Relaxed structures from a DFT study of an adlayer of SiH3 on Ni-terminated δ-Ni2Si(100) (axes b < a < c)

They can include metastable forms and reference structures, such as a clean host or a free molecule. Learned potentials proposed many of the starting structures, and made any amorphous part.

A slab (H18Ni48Si30), relaxed in rev-vdW-DF2 with the first 32 atoms held:
96
Lattice="10.2355 0 0 -0.551 10.2207 0 0 0 22.5" pbc="T T F"
Ni 0.311 1.679 6
Ni 7.85 4.234 6
Ni 5.154 6.789 6
Ni 2.457 9.344 6
Ni 4.737 0.949 6.646
Ni 2.041 3.504 6.646
Ni 9.58 6.059 6.646
Ni 6.883 8.614 6.646
Si 9.008 0.055 6.872
Si 6.311 2.61 6.872
Si 3.615 5.165 6.872
Si 0.918 7.72 6.872
Si 2.542 1.332 7.232
Si -0.155 3.887 7.232
Si 7.384 6.443 7.232
Si 4.687 8.998 7.232
Ni 8.507 2.226 7.459
Ni 5.81 4.782 7.459
Ni 3.114 7.337 7.459
Ni 0.417 9.892 7.459
Ni 6.777 0.401 8.104
Ni 4.081 2.956 8.104
Ni 1.384 5.511 8.104
Ni 8.923 8.067 8.104
Ni 0.762 2.154 8.508
Ni 8.3 4.709 8.508
Ni 5.604 7.264 8.508
Ni 2.907 9.819 8.508
Ni 9.268 0.329 9.154
Ni 6.571 2.884 9.154
Ni 3.874 5.439 9.154
Ni 1.178 7.994 9.154
Si 4.992 1.231 9.292
Si 2.299 3.791 9.309
Si 7.151 8.876 9.284
Si 9.854 6.34 9.361
Si 8.771 2.48 9.727
Si 6.068 5.049 9.715
Si 0.674 10.182 9.684
Si 3.369 7.597 9.753
Ni 2.787 1.613 9.916
Ni 0.085 4.159 9.943
Ni 7.658 6.691 9.934
Ni 4.944 9.262 9.868
Ni 7.246 0.874 10.604
Ni 4.549 3.476 10.641
Ni 1.873 6.007 10.636
Ni 9.411 8.622 10.648
Ni 7.801 4.134 11.041
Ni 0.249 1.562 11.103
Ni 5.084 6.65 11.146
Ni 2.348 9.328 11.063
Ni 4.659 0.872 11.513
Ni 1.966 3.469 11.518
Ni 6.826 8.515 11.49
Ni 9.507 5.957 11.645
Si 0.837 7.67 11.918
Si 6.193 2.456 11.981
Si 8.342 10.183 12.042
Si 3.585 5.09 12.137
Si 4.61 8.907 12.096
Si 2.481 1.283 12.185
Si 10.014 3.769 12.217
Si 7.259 6.333 12.187
Ni 3.028 7.341 12.543
Ni 8.419 2.164 12.566
Ni 5.855 4.623 12.672
Ni 0.395 9.849 12.731
Ni 6.666 0.198 12.955
Ni 3.926 2.881 12.972
Ni 8.677 7.994 13.024
Ni 1.383 5.32 13.072
Si 9.632 6.123 13.95
Si 9.894 1.315 14.104
H 3.249 7.551 14.069
Si 2.075 8.811 14.07
H 0.743 0.005 14.219
H 6.281 4.686 14.202
Si 7.014 3.165 14.259
Si 6.87 8.717 14.329
H 9.442 7.68 14.421
H 0.674 2.318 14.534
H 3.726 2.74 14.528
H 0.962 5.987 14.468
H 2.985 9.916 14.511
H 5.946 10.134 14.484
Si 2.79 4.144 14.565
H 5.836 7.683 14.662
H 8.917 5.41 15.036
H 8.116 3.672 15.136
H 6.125 2.38 15.162
H 9.199 0.838 15.348
H 3.671 5.098 15.314
H 1.387 8.254 15.282
H 1.849 3.561 15.573
H 7.583 9.018 15.617

A slab (H21Ni48Si31), relaxed in rev-vdW-DF2 with the first 32 atoms held:
100
Lattice="10.2355 0 0 -0.551 10.2207 0 0 0 22.5" pbc="T T F"
Ni 0.311 1.679 6
Ni 7.85 4.234 6
Ni 5.154 6.789 6
Ni 2.457 9.344 6
Ni 4.737 0.949 6.646
Ni 2.041 3.504 6.646
Ni 9.58 6.059 6.646
Ni 6.883 8.614 6.646
Si 9.008 0.055 6.872
Si 6.311 2.61 6.872
Si 3.615 5.165 6.872
Si 0.918 7.72 6.872
Si 2.542 1.332 7.232
Si -0.155 3.887 7.232
Si 7.384 6.443 7.232
Si 4.687 8.998 7.232
Ni 8.507 2.226 7.459
Ni 5.81 4.782 7.459
Ni 3.114 7.337 7.459
Ni 0.417 9.892 7.459
Ni 6.777 0.401 8.104
Ni 4.081 2.956 8.104
Ni 1.384 5.511 8.104
Ni 8.923 8.067 8.104
Ni 0.762 2.154 8.508
Ni 8.3 4.709 8.508
Ni 5.604 7.264 8.508
Ni 2.907 9.819 8.508
Ni 9.268 0.329 9.154
Ni 6.571 2.884 9.154
Ni 3.874 5.439 9.154
Ni 1.178 7.994 9.154
Si 4.999 1.225 9.338
Si 2.306 3.777 9.33
Si 9.844 6.333 9.325
Si 7.147 8.899 9.326
Si 8.763 2.489 9.702
Si 3.358 7.609 9.741
Si 6.069 5.033 9.753
Si 0.642 10.158 9.766
Ni 2.777 1.591 9.935
Ni 0.105 4.14 9.927
Ni 7.642 6.705 9.905
Ni 4.942 9.278 9.933
Ni 4.552 3.419 10.584
Ni 1.836 5.998 10.586
Ni 9.365 8.572 10.62
Ni 7.296 0.917 10.669
Ni 5.151 6.808 10.996
Ni 2.429 9.321 11.035
Ni 0.173 1.617 11.112
Ni 7.854 4.159 11.053
Ni 6.861 8.588 11.548
Ni 4.686 0.905 11.568
Ni 1.994 3.428 11.602
Ni 9.555 5.999 11.555
Si 3.599 5.128 11.908
Si 6.282 2.551 12.075
Si 0.873 7.681 12.055
Si 2.469 1.221 12.207
Si 9.996 3.792 12.183
Si 7.317 6.403 12.164
Si 4.647 8.901 12.207
Si 8.363 10.2 12.273
Ni 5.783 4.76 12.383
Ni 3.077 7.273 12.429
Ni 0.367 9.834 12.495
Ni 8.461 2.211 12.732
Ni 6.653 0.302 12.98
Ni 4.064 2.799 13.017
Ni 1.212 5.458 13.027
Ni 8.864 7.94 12.968
Si 2.093 3.527 13.907
H 8.016 2.913 14.068
Si 9.631 6.237 14.295
Si 5.133 1.249 14.397
H 3.646 3.426 14.446
H 6.472 0.189 14.521
H 1.867 5.043 14.452
Si 5.773 5.484 14.522
H 8.678 7.641 14.484
H 8.602 5.206 14.647
Si 3.241 7.481 14.661
Si 0.812 9.73 14.691
H 2.097 8.807 14.78
H 1.347 2.72 14.898
H 4.319 5.905 14.873
H 6.482 6.739 14.936
H 9.815 1.001 15.014
H 4.144 0.353 15.052
Si 8.836 2.106 15.213
H 1.919 0.69 15.426
H 4.29 8.281 15.373
H 5.636 2.171 15.467
H 6.087 4.457 15.574
H 0.117 6.537 15.581
H 2.467 6.773 15.729
H -0.055 9.042 15.697
H 9.533 3.238 15.886
H 7.745 1.615 16.093

A slab (H21Ni48Si31), relaxed in rev-vdW-DF2 with the first 32 atoms held:
100
Lattice="10.2355 0 0 -0.551 10.2207 0 0 0 22.5" pbc="T T F"
Ni 0.311 1.679 6
Ni 7.85 4.234 6
Ni 5.154 6.789 6
Ni 2.457 9.344 6
Ni 4.737 0.949 6.646
Ni 2.041 3.504 6.646
Ni 9.58 6.059 6.646
Ni 6.883 8.614 6.646
Si 9.008 0.055 6.872
Si 6.311 2.61 6.872
Si 3.615 5.165 6.872
Si 0.918 7.72 6.872
Si 2.542 1.332 7.232
Si -0.155 3.887 7.232
Si 7.384 6.443 7.232
Si 4.687 8.998 7.232
Ni 8.507 2.226 7.459
Ni 5.81 4.782 7.459
Ni 3.114 7.337 7.459
Ni 0.417 9.892 7.459
Ni 6.777 0.401 8.104
Ni 4.081 2.956 8.104
Ni 1.384 5.511 8.104
Ni 8.923 8.067 8.104
Ni 0.762 2.154 8.508
Ni 8.3 4.709 8.508
Ni 5.604 7.264 8.508
Ni 2.907 9.819 8.508
Ni 9.268 0.329 9.154
Ni 6.571 2.884 9.154
Ni 3.874 5.439 9.154
Ni 1.178 7.994 9.154
Si 4.992 1.223 9.323
Si 2.312 3.775 9.334
Si 9.848 6.331 9.345
Si 7.143 8.887 9.324
Si 8.77 2.501 9.695
Si 6.072 5.036 9.751
Si 3.356 7.613 9.753
Si 0.639 10.161 9.755
Ni 2.774 1.589 9.941
Ni 0.117 4.144 9.937
Ni 7.647 6.696 9.918
Ni 4.941 9.272 9.936
Ni 7.259 0.932 10.631
Ni 4.552 3.432 10.578
Ni 1.845 5.991 10.586
Ni 9.363 8.546 10.607
Ni 7.882 4.178 11.033
Ni 5.181 6.827 10.99
Ni 0.186 1.64 11.097
Ni 2.38 9.339 11.057
Ni 4.684 0.896 11.544
Ni 2.041 3.404 11.607
Ni 9.582 5.997 11.596
Ni 6.889 8.597 11.568
Si 3.618 5.138 11.931
Si 6.292 2.573 12.04
Si 0.911 7.681 12.046
Si 8.902 0.045 12.121
Si 2.48 1.2 12.239
Si -0.186 3.792 12.197
Si 7.338 6.424 12.189
Si 4.672 8.914 12.221
Ni 5.804 4.787 12.363
Ni 3.109 7.292 12.391
Ni 0.31 9.841 12.501
Ni 8.48 2.258 12.714
Ni 6.651 0.35 12.962
Ni 4.145 2.791 13.003
Ni 1.303 5.416 13.015
Ni 8.946 7.953 13.023
H 7.853 2.973 13.909
Si 2.192 3.507 13.916
Si 9.787 6.228 14.27
H 3.76 3.411 14.418
H 1.979 5.04 14.443
H 6.475 0.205 14.514
Si 5.226 1.342 14.471
H 8.618 7.607 14.467
Si 5.956 5.324 14.591
Si 3.239 7.854 14.621
Si 9.59 9.593 14.585
H 8.754 5.257 14.722
H 0.009 1.214 14.852
Si 9.044 2.233 14.937
H 2.344 9.027 14.854
H 1.535 2.692 14.964
H 6.555 6.649 14.966
H 4.592 8.24 15.144
H 4.185 0.544 15.177
H 4.606 5.331 15.239
H 8.236 9.774 15.198
H 6.769 4.288 15.312
H 5.835 2.262 15.484
H 0.271 6.669 15.515
H 2.764 6.772 15.539
H 9.684 3.421 15.575
H 0.265 9.25 15.725
H 8.115 1.639 15.936

A slab (H21Ni48Si31), relaxed in rev-vdW-DF2 with the first 32 atoms held:
100
Lattice="10.2355 0 0 -0.551 10.2207 0 0 0 22.5" pbc="T T F"
Ni 0.311 1.679 6
Ni 7.85 4.234 6
Ni 5.154 6.789 6
Ni 2.457 9.344 6
Ni 4.737 0.949 6.646
Ni 2.041 3.504 6.646
Ni 9.58 6.059 6.646
Ni 6.883 8.614 6.646
Si 9.008 0.055 6.872
Si 6.311 2.61 6.872
Si 3.615 5.165 6.872
Si 0.918 7.72 6.872
Si 2.542 1.332 7.232
Si -0.155 3.887 7.232
Si 7.384 6.443 7.232
Si 4.687 8.998 7.232
Ni 8.507 2.226 7.459
Ni 5.81 4.782 7.459
Ni 3.114 7.337 7.459
Ni 0.417 9.892 7.459
Ni 6.777 0.401 8.104
Ni 4.081 2.956 8.104
Ni 1.384 5.511 8.104
Ni 8.923 8.067 8.104
Ni 0.762 2.154 8.508
Ni 8.3 4.709 8.508
Ni 5.604 7.264 8.508
Ni 2.907 9.819 8.508
Ni 9.268 0.329 9.154
Ni 6.571 2.884 9.154
Ni 3.874 5.439 9.154
Ni 1.178 7.994 9.154
Si 5.001 1.222 9.34
Si 2.31 3.774 9.303
Si 9.837 6.343 9.313
Si 7.149 8.898 9.379
Si 8.771 2.493 9.708
Si 3.364 7.592 9.748
Si 6.055 5.044 9.757
Si 0.65 10.147 9.754
Ni 2.787 1.578 9.926
Ni 0.105 4.16 9.887
Ni 7.626 6.717 9.928
Ni 4.947 9.262 9.948
Ni 7.28 0.91 10.632
Ni 4.516 3.454 10.572
Ni 1.857 5.984 10.604
Ni 9.364 8.563 10.633
Ni 7.862 4.187 11.025
Ni 2.413 9.294 11.024
Ni 0.247 1.648 11.082
Ni 5.125 6.771 11.054
Ni 2.034 3.47 11.526
Ni 9.541 6.011 11.535
Ni 4.657 0.86 11.59
Ni 6.86 8.583 11.662
Si 6.265 2.575 11.946
Si 8.976 0.032 12.084
Si -0.156 3.8 12.13
Si 0.882 7.652 12.061
Si 2.423 1.29 12.21
Si 3.551 5.09 12.192
Si 7.315 6.329 12.181
Si 4.608 8.9 12.213
Ni 5.771 4.723 12.419
Ni 3.073 7.278 12.476
Ni 0.378 9.817 12.483
Ni 8.488 2.238 12.612
Ni 4.003 2.88 12.948
Ni 6.697 0.311 13.018
Ni 1.284 5.419 12.957
Ni 8.874 7.842 13.051
Si 4.739 1.027 13.949
H 8.01 2.954 13.88
Si 7.064 8.818 14.241
Si 9.858 6.128 14.335
H 1.014 5.091 14.438
H 6.296 0.974 14.456
H 4.312 2.52 14.497
H 8.486 7.866 14.521
Si 5.832 4.834 14.706
H 8.829 5.111 14.706
Si 2.977 7.551 14.691
Si 0.597 9.865 14.71
H 9.857 0.774 14.795
Si 9.17 2.139 14.835
H 6.112 7.812 14.776
H 4.04 0.166 14.926
H 1.882 8.703 14.895
H 0.024 3.087 15.204
H 6.303 3.559 15.343
H 4.49 5.149 15.309
H 6.747 5.873 15.278
H 1.903 0.715 15.442
H 4.106 8.209 15.425
H 7.51 9.612 15.442
H 0.017 6.8 15.619
H 2.45 6.55 15.665
H -0.174 9.137 15.767
H 8.233 1.996 15.99

A slab (H21Ni48Si31), relaxed in rev-vdW-DF2 with the first 32 atoms held:
100
Lattice="10.2355 0 0 -0.551 10.2207 0 0 0 22.5" pbc="T T F"
Ni 0.311 1.679 6
Ni 7.85 4.234 6
Ni 5.154 6.789 6
Ni 2.457 9.344 6
Ni 4.737 0.949 6.646
Ni 2.041 3.504 6.646
Ni 9.58 6.059 6.646
Ni 6.883 8.614 6.646
Si 9.008 0.055 6.872
Si 6.311 2.61 6.872
Si 3.615 5.165 6.872
Si 0.918 7.72 6.872
Si 2.542 1.332 7.232
Si -0.155 3.887 7.232
Si 7.384 6.443 7.232
Si 4.687 8.998 7.232
Ni 8.507 2.226 7.459
Ni 5.81 4.782 7.459
Ni 3.114 7.337 7.459
Ni 0.417 9.892 7.459
Ni 6.777 0.401 8.104
Ni 4.081 2.956 8.104
Ni 1.384 5.511 8.104
Ni 8.923 8.067 8.104
Ni 0.762 2.154 8.508
Ni 8.3 4.709 8.508
Ni 5.604 7.264 8.508
Ni 2.907 9.819 8.508
Ni 9.268 0.329 9.154
Ni 6.571 2.884 9.154
Ni 3.874 5.439 9.154
Ni 1.178 7.994 9.154
Si 4.998 1.223 9.332
Si 2.303 3.775 9.312
Si 9.837 6.335 9.295
Si 7.147 8.888 9.323
Si 8.759 2.473 9.745
Si 0.674 10.157 9.728
Si 6.061 5.037 9.76
Si 3.342 7.604 9.759
Ni 2.796 1.589 9.931
Ni 0.091 4.146 9.898
Ni 7.633 6.713 9.914
Ni 4.94 9.261 9.917
Ni 7.214 0.885 10.602
Ni 4.522 3.418 10.581
Ni 1.812 5.987 10.589
Ni 9.402 8.577 10.628
Ni 0.326 1.666 11.032
Ni 7.878 4.197 11.04
Ni 5.115 6.791 11.034
Ni 2.422 9.363 11.08
Ni 2.051 3.498 11.55
Ni 9.554 6.026 11.509
Ni 4.763 0.95 11.613
Ni 6.88 8.559 11.572
Si 8.971 0.029 11.988
Si 6.328 2.576 12.067
Si 3.551 5.128 12.063
Si 0.88 7.693 12.072
Si 2.556 1.332 12.209
Si -0.169 3.795 12.175
Si 7.33 6.331 12.173
Si 4.613 8.899 12.165
Ni 5.777 4.742 12.325
Ni 8.491 2.175 12.475
Ni 3.048 7.284 12.455
Ni 0.347 9.881 12.545
Ni 6.754 0.194 13.023
Ni 1.248 5.464 12.99
Ni 8.871 7.865 12.997
Ni 4.133 2.89 13.091
H -0.022 9.984 14.114
Si 4.835 0.976 14.188
Si 1.556 1.027 14.337
Si 7.083 8.692 14.27
H 0.813 4.984 14.394
Si 9.786 6.194 14.352
H 3.425 9.992 14.371
H 6.387 0.323 14.494
H 0.823 2.3 14.524
Si 5.199 4.518 14.476
H 8.724 8.084 14.486
H 3.864 3.528 14.563
H 6.19 7.547 14.629
H 8.644 5.292 14.687
Si 2.802 7.43 14.748
Si 8.53 2.161 14.78
H 4.577 5.708 15.11
H 1.741 8.443 15.062
H 9.212 0.938 15.32
H 4.081 7.965 15.32
H 9.3 3.312 15.357
H 7.218 2.215 15.49
H 6.125 3.939 15.49
H 2.248 0.639 15.597
H 4.99 1.492 15.594
H 2.477 6.246 15.601
H -0.006 6.814 15.643
H 7.414 9.314 15.601

A slab (H24Ni48Si32), relaxed in rev-vdW-DF2 with the first 32 atoms held:
104
Lattice="10.2355 0 0 -0.551 10.2207 0 0 0 22.5" pbc="T T F"
Ni 0.311 1.679 6
Ni 7.85 4.234 6
Ni 5.154 6.789 6
Ni 2.457 9.344 6
Ni 4.737 0.949 6.646
Ni 2.041 3.504 6.646
Ni 9.58 6.059 6.646
Ni 6.883 8.614 6.646
Si 9.008 0.055 6.872
Si 6.311 2.61 6.872
Si 3.615 5.165 6.872
Si 0.918 7.72 6.872
Si 2.542 1.332 7.232
Si -0.155 3.887 7.232
Si 7.384 6.443 7.232
Si 4.687 8.998 7.232
Ni 8.507 2.226 7.459
Ni 5.81 4.782 7.459
Ni 3.114 7.337 7.459
Ni 0.417 9.892 7.459
Ni 6.777 0.401 8.104
Ni 4.081 2.956 8.104
Ni 1.384 5.511 8.104
Ni 8.923 8.067 8.104
Ni 0.762 2.154 8.508
Ni 8.3 4.709 8.508
Ni 5.604 7.264 8.508
Ni 2.907 9.819 8.508
Ni 9.268 0.329 9.154
Ni 6.571 2.884 9.154
Ni 3.874 5.439 9.154
Ni 1.178 7.994 9.154
Si 4.998 1.224 9.347
Si 2.302 3.779 9.347
Si 9.84 6.334 9.347
Si 7.144 8.889 9.347
Si 8.748 2.482 9.751
Si 6.051 5.037 9.751
Si 3.354 7.592 9.751
Si 0.658 10.148 9.751
Ni 2.79 1.594 9.931
Ni 0.094 4.149 9.931
Ni 7.632 6.704 9.931
Ni 4.936 9.259 9.931
Ni 7.227 0.875 10.598
Ni 4.531 3.431 10.598
Ni 1.834 5.986 10.598
Ni 9.373 8.541 10.598
Ni 0.31 1.681 11.015
Ni 7.848 4.237 11.015
Ni 5.152 6.792 11.015
Ni 2.455 9.347 11.015
Ni 4.711 0.914 11.601
Ni 2.015 3.469 11.601
Ni 9.554 6.024 11.601
Ni 6.857 8.58 11.601
Si 8.983 0.026 12.056
Si 6.287 2.581 12.056
Si 3.59 5.136 12.056
Si 0.893 7.691 12.056
Si 2.478 1.254 12.197
Si 10.017 3.809 12.197
Si 7.32 6.365 12.197
Si 4.623 8.92 12.197
Ni 8.479 2.194 12.408
Ni 5.782 4.749 12.408
Ni 3.086 7.304 12.408
Ni 0.389 9.86 12.408
Ni 6.698 0.312 12.99
Ni 4.002 2.867 12.99
Ni 1.305 5.422 12.99
Ni 8.844 7.977 12.99
Si 5.108 1.336 14.322
Si 2.411 3.891 14.322
Si -0.285 6.446 14.322
Si 7.253 9.001 14.322
H 6.57 0.173 14.482
H 3.873 2.728 14.482
H 1.177 5.283 14.482
H 8.716 7.838 14.482
Si 0.99 0.142 14.65
Si 8.529 2.697 14.65
H 10.15 1.19 14.725
H 7.454 3.745 14.727
Si 5.832 5.253 14.65
H 4.757 6.301 14.726
Si 3.135 7.808 14.65
H 2.061 8.856 14.726
H 4.181 0.363 14.944
H 1.484 2.919 14.944
H 9.023 5.473 14.943
H 6.326 8.028 14.943
H 2.179 0.811 15.262
H 9.718 3.365 15.261
H 7.021 5.92 15.261
H 4.325 8.476 15.261
H 5.791 2.053 15.448
H 3.095 4.608 15.447
H 0.398 7.162 15.448
H 7.937 9.717 15.448
H 8.112 1.637 15.614
H 5.415 4.193 15.614
H 2.718 6.748 15.614
H 0.022 9.303 15.614

A slab (H24Ni48Si32), relaxed in rev-vdW-DF2 with the first 32 atoms held:
104
Lattice="10.2355 0 0 -0.551 10.2207 0 0 0 22.5" pbc="T T F"
Ni 0.311 1.679 6
Ni 7.85 4.234 6
Ni 5.154 6.789 6
Ni 2.457 9.344 6
Ni 4.737 0.949 6.646
Ni 2.041 3.504 6.646
Ni 9.58 6.059 6.646
Ni 6.883 8.614 6.646
Si 9.008 0.055 6.872
Si 6.311 2.61 6.872
Si 3.615 5.165 6.872
Si 0.918 7.72 6.872
Si 2.542 1.332 7.232
Si -0.155 3.887 7.232
Si 7.384 6.443 7.232
Si 4.687 8.998 7.232
Ni 8.507 2.226 7.459
Ni 5.81 4.782 7.459
Ni 3.114 7.337 7.459
Ni 0.417 9.892 7.459
Ni 6.777 0.401 8.104
Ni 4.081 2.956 8.104
Ni 1.384 5.511 8.104
Ni 8.923 8.067 8.104
Ni 0.762 2.154 8.508
Ni 8.3 4.709 8.508
Ni 5.604 7.264 8.508
Ni 2.907 9.819 8.508
Ni 9.268 0.329 9.154
Ni 6.571 2.884 9.154
Ni 3.874 5.439 9.154
Ni 1.178 7.994 9.154
Si 9.838 6.327 9.329
Si 7.136 8.889 9.346
Si 4.985 1.226 9.35
Si 2.308 3.768 9.394
Si 6.056 5.038 9.75
Si 8.763 2.477 9.752
Si 3.351 7.597 9.752
Si 0.66 10.151 9.759
Ni 0.102 4.146 9.934
Ni 7.628 6.705 9.92
Ni 4.932 9.263 9.928
Ni 2.791 1.594 9.996
Ni 7.205 0.89 10.59
Ni 4.537 3.443 10.599
Ni 1.852 5.957 10.594
Ni 9.346 8.524 10.578
Ni 0.365 1.71 11.011
Ni 7.874 4.233 10.992
Ni 5.166 6.809 10.99
Ni 2.468 9.381 11.01
Ni 4.745 0.954 11.617
Ni 9.548 6.021 11.578
Ni 6.83 8.594 11.616
Ni 2.04 3.488 11.697
Si 8.95 0.044 11.934
Si 0.9 7.679 11.942
Si 6.329 2.612 12.046
Si 3.615 5.177 12.042
Si -0.204 3.841 12.217
Si 7.32 6.383 12.182
Si 4.613 8.973 12.211
Si 2.55 1.294 12.317
Ni 0.327 9.829 12.333
Ni 8.512 2.201 12.385
Ni 5.808 4.78 12.365
Ni 3.093 7.334 12.372
Ni 6.718 0.348 13.017
Ni 4.115 2.956 13.013
Ni 1.292 5.489 13.008
Ni 8.824 7.948 12.967
H 0.089 9.668 13.943
Si 2.043 0.151 14.323
Si 2.505 3.997 14.311
Si 7.389 9.128 14.35
Si 5.259 1.499 14.393
Si -0.148 6.623 14.399
H 6.649 0.238 14.518
H 3.985 2.823 14.511
H 1.235 5.393 14.51
H 8.657 7.769 14.451
Si 9.098 2.403 14.602
H 7.546 3.968 14.643
Si 6.408 4.943 14.576
Si 3.741 7.475 14.563
H 2.346 9.193 14.586
H -0.036 1.404 14.717
H 4.806 6.435 14.704
H 1.65 3.033 15.049
H 4.341 0.585 15.137
H 9.7 3.663 15.136
H 7.004 6.2 15.122
H 4.394 8.71 15.101
H 9.268 5.718 15.249
H 6.539 8.243 15.188
H 0.582 7.547 15.326
H 8.255 9.903 15.297
H 3.226 4.789 15.36
H 6.014 2.237 15.451
H 1.776 0.856 15.604
H 8.073 1.977 15.6
H 5.42 4.49 15.602
H 2.679 7.141 15.56

A slab (H24Ni48Si32), relaxed in rev-vdW-DF2 with the first 32 atoms held:
104
Lattice="10.2355 0 0 -0.551 10.2207 0 0 0 22.5" pbc="T T F"
Ni 0.311 1.679 6
Ni 7.85 4.234 6
Ni 5.154 6.789 6
Ni 2.457 9.344 6
Ni 4.737 0.949 6.646
Ni 2.041 3.504 6.646
Ni 9.58 6.059 6.646
Ni 6.883 8.614 6.646
Si 9.008 0.055 6.872
Si 6.311 2.61 6.872
Si 3.615 5.165 6.872
Si 0.918 7.72 6.872
Si 2.542 1.332 7.232
Si -0.155 3.887 7.232
Si 7.384 6.443 7.232
Si 4.687 8.998 7.232
Ni 8.507 2.226 7.459
Ni 5.81 4.782 7.459
Ni 3.114 7.337 7.459
Ni 0.417 9.892 7.459
Ni 6.777 0.401 8.104
Ni 4.081 2.956 8.104
Ni 1.384 5.511 8.104
Ni 8.923 8.067 8.104
Ni 0.762 2.154 8.508
Ni 8.3 4.709 8.508
Ni 5.604 7.264 8.508
Ni 2.907 9.819 8.508
Ni 9.268 0.329 9.154
Ni 6.571 2.884 9.154
Ni 3.874 5.439 9.154
Ni 1.178 7.994 9.154
Si 9.832 6.326 9.284
Si 4.989 1.214 9.365
Si 2.307 3.762 9.4
Si 7.125 8.894 9.364
Si 8.766 2.479 9.749
Si 6.051 5.047 9.749
Si 3.353 7.6 9.761
Si 0.671 10.15 9.763
Ni 0.102 4.144 9.915
Ni 7.621 6.711 9.905
Ni 2.796 1.595 10.001
Ni 4.936 9.259 9.989
Ni 7.214 0.898 10.588
Ni 4.554 3.412 10.59
Ni 1.83 5.936 10.583
Ni 9.321 8.54 10.574
Ni 0.384 1.722 11.002
Ni 7.868 4.241 10.976
Ni 5.177 6.851 11.002
Ni 2.498 9.388 11.016
Ni 9.522 6.028 11.511
Ni 4.771 0.949 11.651
Ni 2.04 3.5 11.739
Ni 6.885 8.624 11.671
Si 8.992 0.087 11.907
Si 3.646 5.162 11.898
Si 0.864 7.685 11.863
Si 6.343 2.633 12.046
Si 10.016 3.857 12.188
Si 7.328 6.404 12.182
Si 2.573 1.301 12.326
Ni 3.029 7.28 12.335
Si 4.675 8.995 12.318
Ni 0.346 9.832 12.327
Ni 8.528 2.228 12.37
Ni 5.818 4.796 12.351
Ni 6.796 0.441 13.03
Ni 4.14 2.965 13.014
Ni 1.188 5.5 12.994
Ni 8.885 7.91 12.997
H 0.103 9.694 13.94
H 2.847 7.062 13.952
Si 2.054 0.176 14.323
Si 2.519 4.04 14.254
Si 4.222 7.821 14.312
Si 7.448 9.173 14.318
Si 5.291 1.528 14.407
H 6.721 0.293 14.53
H 4.014 2.846 14.515
Si 6.444 4.934 14.55
H 1.147 5.322 14.491
Si -0.071 6.681 14.509
H 5.159 6.699 14.533
H 8.757 7.794 14.497
Si 9.128 2.429 14.581
H 2.349 9.216 14.582
H 0.053 1.497 14.67
H 7.464 3.852 14.698
H 4.391 0.578 15.131
H 1.734 3.127 15.129
H 9.673 3.725 15.093
H 7.167 6.144 15.058
H 3.268 4.959 15.176
H 6.585 8.325 15.198
H 0.788 7.592 15.336
H 8.338 9.929 15.26
H 6.018 2.266 15.487
H 9.385 5.845 15.467
H 1.8 0.864 15.617
H 8.163 1.955 15.618
H 5.381 4.667 15.568
H 3.936 8.476 15.62

A slab (H24Ni48Si32), relaxed in rev-vdW-DF2 with the first 32 atoms held:
104
Lattice="10.2355 0 0 -0.551 10.2207 0 0 0 22.5" pbc="T T F"
Ni 0.311 1.679 6
Ni 7.85 4.234 6
Ni 5.154 6.789 6
Ni 2.457 9.344 6
Ni 4.737 0.949 6.646
Ni 2.041 3.504 6.646
Ni 9.58 6.059 6.646
Ni 6.883 8.614 6.646
Si 9.008 0.055 6.872
Si 6.311 2.61 6.872
Si 3.615 5.165 6.872
Si 0.918 7.72 6.872
Si 2.542 1.332 7.232
Si -0.155 3.887 7.232
Si 7.384 6.443 7.232
Si 4.687 8.998 7.232
Ni 8.507 2.226 7.459
Ni 5.81 4.782 7.459
Ni 3.114 7.337 7.459
Ni 0.417 9.892 7.459
Ni 6.777 0.401 8.104
Ni 4.081 2.956 8.104
Ni 1.384 5.511 8.104
Ni 8.923 8.067 8.104
Ni 0.762 2.154 8.508
Ni 8.3 4.709 8.508
Ni 5.604 7.264 8.508
Ni 2.907 9.819 8.508
Ni 9.268 0.329 9.154
Ni 6.571 2.884 9.154
Ni 3.874 5.439 9.154
Ni 1.178 7.994 9.154
Si 4.999 1.244 9.311
Si 7.162 8.891 9.345
Si 2.3 3.779 9.371
Si 9.832 6.327 9.366
Si 6.052 5.047 9.727
Si 3.369 7.602 9.721
Si 0.674 10.177 9.687
Si 8.761 2.476 9.764
Ni 2.796 1.61 9.946
Ni 4.962 9.289 9.853
Ni 0.088 4.139 9.972
Ni 7.633 6.713 9.97
Ni 7.257 0.886 10.639
Ni 4.542 3.45 10.648
Ni 1.87 5.948 10.572
Ni 9.373 8.633 10.628
Ni 7.769 4.192 11.028
Ni 5.13 6.767 11.03
Ni 2.418 9.339 10.982
Ni 0.321 1.567 11.1
Ni 4.705 0.904 11.543
Ni 6.854 8.65 11.616
Ni 2.015 3.449 11.659
Ni 9.44 5.951 11.652
Si 0.819 7.622 11.79
Si 4.62 8.855 12.022
Si 9.043 0.031 12.145
Si 6.268 2.607 12.08
Si 3.583 5.119 12.058
Si 2.483 1.244 12.203
Si 10.003 3.753 12.235
Si 7.246 6.39 12.247
Ni 3.009 7.314 12.382
Ni 8.46 2.18 12.46
Ni 5.745 4.777 12.534
Ni 0.526 9.741 12.682
Ni 1.284 5.392 12.971
Ni 8.738 8.033 13.031
H 5.046 0.042 13.067
Ni 6.611 0.426 13.081
Ni 4.034 2.814 13.068
H 3.24 7.278 13.89
Si 9.626 6.159 13.963
Si 2.133 8.664 14.004
Si 2.39 3.915 14.289
Si 6.946 8.759 14.256
H 0.976 5.995 14.415
H 9.507 7.716 14.414
H 3.18 9.615 14.444
H 7.018 0.175 14.534
H 5.68 8.03 14.542
Si 5.354 1.629 14.6
H 3.844 2.645 14.565
H 0.14 1.542 14.668
Si 8.615 2.78 14.68
H 7.526 3.807 14.796
Si 5.709 5.407 14.76
Si 0.822 0.234 14.856
H 1.537 2.97 15.049
H 4.57 6.365 14.953
H 8.946 5.478 15.078
H 9.801 3.476 15.273
H 3.054 4.765 15.331
H 6.904 6.116 15.332
H 1.551 8.049 15.25
H 4.614 0.649 15.451
H 8.299 1.671 15.635
H 6.144 2.442 15.555
H 7.569 8.951 15.611
H 2.057 0.55 15.652
H 5.434 4.294 15.718
H 9.657 9.608 15.743
